Relaxed structures from a DFT study of a regular Si-Si bond near the interface of SiO2 on Si0.75Ge0.25(001) strained to Si

They can include metastable forms and reference structures, such as a clean host or a free molecule. Learned potentials proposed many of the starting structures, and made any amorphous part.

A reaction's end (Ge20H9NO69Si113), relaxed in HSE06:
212
Lattice="10.8886 0 0 0 10.8886 0 0.5327 0.1803 30.2467" pbc="T T T"
O 2.854 8.218 0.157
O 8.353 2.738 0.259
Si 4.448 4.14 0.624
Si 1.697 7.123 0.592
Si 3.973 9.34 0.628
Si 1.317 1.3 0.693
Si 7.284 1.585 0.755
Si 9.465 3.805 0.849
Si 7.498 7.403 0.771
Si 9.191 9.124 0.753
Si 2.86 5.444 1.833
Si 5.622 8.232 1.936
Si 2.859 0.061 1.957
Si 5.719 2.792 2.042
Si 8.355 5.551 1.979
Si 0.14 8.224 1.965
Si 8.333 10.876 2.083
Si 0.088 2.633 2.16
Si 4.243 6.807 3.244
Si 4.248 1.431 3.307
Si 1.544 4.099 3.296
Si 1.513 9.58 3.33
Si 7.032 4.175 3.388
Si 9.741 6.835 3.37
Si 6.895 9.58 3.393
Si 9.651 1.312 3.499
Si 2.917 8.206 4.636
Si 2.918 2.795 4.687
Ge 0.189 5.441 4.742
Ge 5.572 5.481 4.723
Si 8.343 8.224 4.693
Ge 5.551 0.056 4.768
Si 8.355 2.79 4.76
Ge 0.168 10.861 4.81
Ge 1.559 1.434 6.124
Si 4.23 4.116 6.131
Ge 1.581 6.871 6.109
Ge 6.985 6.874 6.119
Si 4.2 9.534 6.119
Ge 6.975 1.445 6.154
Si 9.705 4.096 6.156
Si 9.66 9.526 6.158
Si 0.171 2.768 7.53
Si 5.593 2.802 7.516
Si 2.919 5.487 7.515
Si 8.348 5.469 7.491
Si 0.166 8.213 7.493
Si 5.59 8.23 7.503
Si 2.889 10.914 7.498
Si 8.349 10.926 7.517
Si 4.225 1.429 8.825
Si 9.685 6.867 8.822
Si 9.686 1.417 8.889
Si 1.557 4.118 8.858
Si 6.993 4.123 8.868
Si 4.253 6.868 8.886
Si 1.539 9.554 8.861
Si 6.976 9.57 8.854
Ge 5.58 0.065 10.196
Si 2.934 2.792 10.227
Ge 11.053 5.505 10.188
Si 8.332 8.198 10.201
Si 8.342 2.793 10.26
Ge 5.622 5.476 10.267
Si 2.917 8.246 10.256
Ge 11.05 10.903 10.256
Ge 1.6 1.413 11.63
Si 9.687 4.197 11.597
Ge 1.56 6.844 11.643
Si 9.649 9.518 11.601
Si 4.278 9.603 11.639
Ge 6.914 1.449 11.654
Si 4.259 4.112 11.669
Ge 7.009 6.864 11.695
Si 11.107 2.885 12.867
Si 8.257 10.856 12.924
Si 2.97 5.498 13.042
Si 10.994 8.171 12.976
Si 5.623 8.278 13.028
Si 5.574 2.816 13.13
Si 8.374 5.473 13.094
Si 2.986 10.949 13.056
Si 9.591 1.541 13.969
Si 1.55 9.506 14.219
Si 1.6 4.102 14.332
Si 4.27 6.957 14.404
Si 4.265 1.43 14.549
Si 6.989 4.153 14.494
Si 9.699 6.865 14.469
Si 7.012 9.532 14.455
Si 10.938 0.117 15.083
Si 8.386 2.622 15.652
Ge 11.125 5.441 15.726
H 9.866 10.162 15.685
Ge 5.762 5.748 15.844
Si 2.764 8.202 15.767
Si 3.015 2.974 15.876
Si 8.382 8.213 15.902
Ge 5.665 10.889 15.894
O 0.815 0.971 16.242
Si 10.026 3.708 16.881
Si 4.168 4.597 17.053
Si 4.054 9.587 17.107
Si 7.42 1.051 17.163
Si 1.738 6.568 17.17
H 0.821 10.37 17.202
O 2.264 2.59 17.332
Si 0.713 2.107 17.4
Ge 7.015 7.077 17.529
Si 9.477 9.485 17.522
O 2.989 5.602 17.637
N 11.175 9.642 17.636
O 8.511 10.832 17.716
H 3.196 10.562 17.842
H 9.508 4.102 18.192
O 4.981 3.878 18.272
O 6.817 1.927 18.402
O 0.9 7.022 18.495
Si 5.402 8.48 18.639
H 0.661 9.532 18.566
O 11.196 1.419 18.801
O 9.38 8.463 18.834
Si 6.243 3.28 19.076
O 7.458 4.336 19.218
Si 10.465 7.359 19.371
Si 7.97 5.855 19.454
O 9.6 5.994 19.479
O 5.949 9.778 19.504
O 4.766 7.46 19.768
Si 10.861 1.199 20.357
O 5.715 2.973 20.55
O 9.27 1.093 20.694
O 11.025 7.974 20.766
O 0.613 10.646 20.799
O 7.604 6.291 20.981
Si 5.607 10.324 20.994
O 4.583 0.678 21.056
O 0.575 2.469 21.115
O 3.167 2.854 21.296
Si 4.522 7.59 21.37
Si 4.633 2.238 21.479
Si 10.889 9.361 21.593
O 6.992 10.825 21.634
O 1.522 4.873 21.699
O 2.99 7.17 21.661
Si 8.557 0.188 21.847
O 4.881 9.114 21.794
Si 1.723 3.26 21.909
O 9.321 9.652 21.872
O 5.446 6.622 22.263
Si 6.946 6.066 22.438
Si 2.277 6.024 22.551
O 6.934 4.499 22.858
O 5.18 2.46 22.987
O 0.778 9.192 22.993
O 8.744 0.928 23.263
O 1.54 2.789 23.436
O 3.424 5.224 23.361
O 1.312 6.707 23.641
O 7.666 6.91 23.617
Si 6.164 3.439 23.818
H 1.978 3.261 24.148
Si 0.638 8.078 24.155
O 9.983 7.769 24.422
Si 8.109 1.194 24.715
O 7.189 2.521 24.654
O 5.298 4.297 24.881
Si 3.912 5.111 24.882
Si 8.576 7.208 24.92
O 7.228 10.784 25.156
O 4.098 6.57 25.531
O 1.314 8.617 25.499
O 2.731 4.244 25.578
O 9.342 1.473 25.72
O 8.777 5.817 25.736
O 7.952 8.343 25.902
O 5.449 8.844 25.959
H 2.821 10.581 26.025
Si 6.902 9.551 26.158
O 0.776 2.706 26.431
Si 4.552 7.665 26.634
Si 2.134 9.434 26.626
Si 10.162 2.249 26.867
Si 2.05 3.583 26.881
O 9.365 3.622 27.22
Si 9.001 5.205 27.215
O 3.236 8.39 27.237
O 3.156 2.641 27.577
O 5.337 4.169 27.649
O 6.948 10.193 27.652
O 5.399 6.847 27.755
O 1.109 9.98 27.756
O 1.662 4.79 27.866
O 10.219 6.04 27.912
O 5.406 1.47 27.975
O 7.63 5.411 28.038
O 10.337 1.184 28.08
Si 4.608 2.845 28.249
Si 6.05 5.473 28.319
Si 6.189 0.256 28.718
Si 0.604 5.564 28.799
Si 11.046 10.787 28.781
O 9.961 9.761 29.419
O 1.404 6.772 29.514
O 5.14 10.227 29.541
H 7.761 7.339 29.583
O 7.256 0.962 29.697
O 4.452 3.155 29.832
O 10.927 4.513 29.871
O 5.805 5.392 29.924
H 2.405 2.432 29.979
O 0.997 0.39 30.065
